Relaxed crystal structures

RbTl2In2 (I4/mmm), relaxed in r2SCAN+rVV10:
{"group": "I4/mmm", "cell": {"a": 5.13, "c": 12.284}, "sites": [["Rb", "2a", 0, 0, 0], ["Tl", "4d", 0, 0.5, 0.25], ["In", "4e", 0, 0, 0.3832]]}

KIn2Ga2 (I4/mmm), relaxed in r2SCAN+rVV10:
{"group": "I4/mmm", "cell": {"a": 4.623, "c": 11.6}, "sites": [["K", "2a", 0, 0, 0], ["In", "4d", 0, 0.5, 0.25], ["Ga", "4e", 0, 0, 0.3917]]}
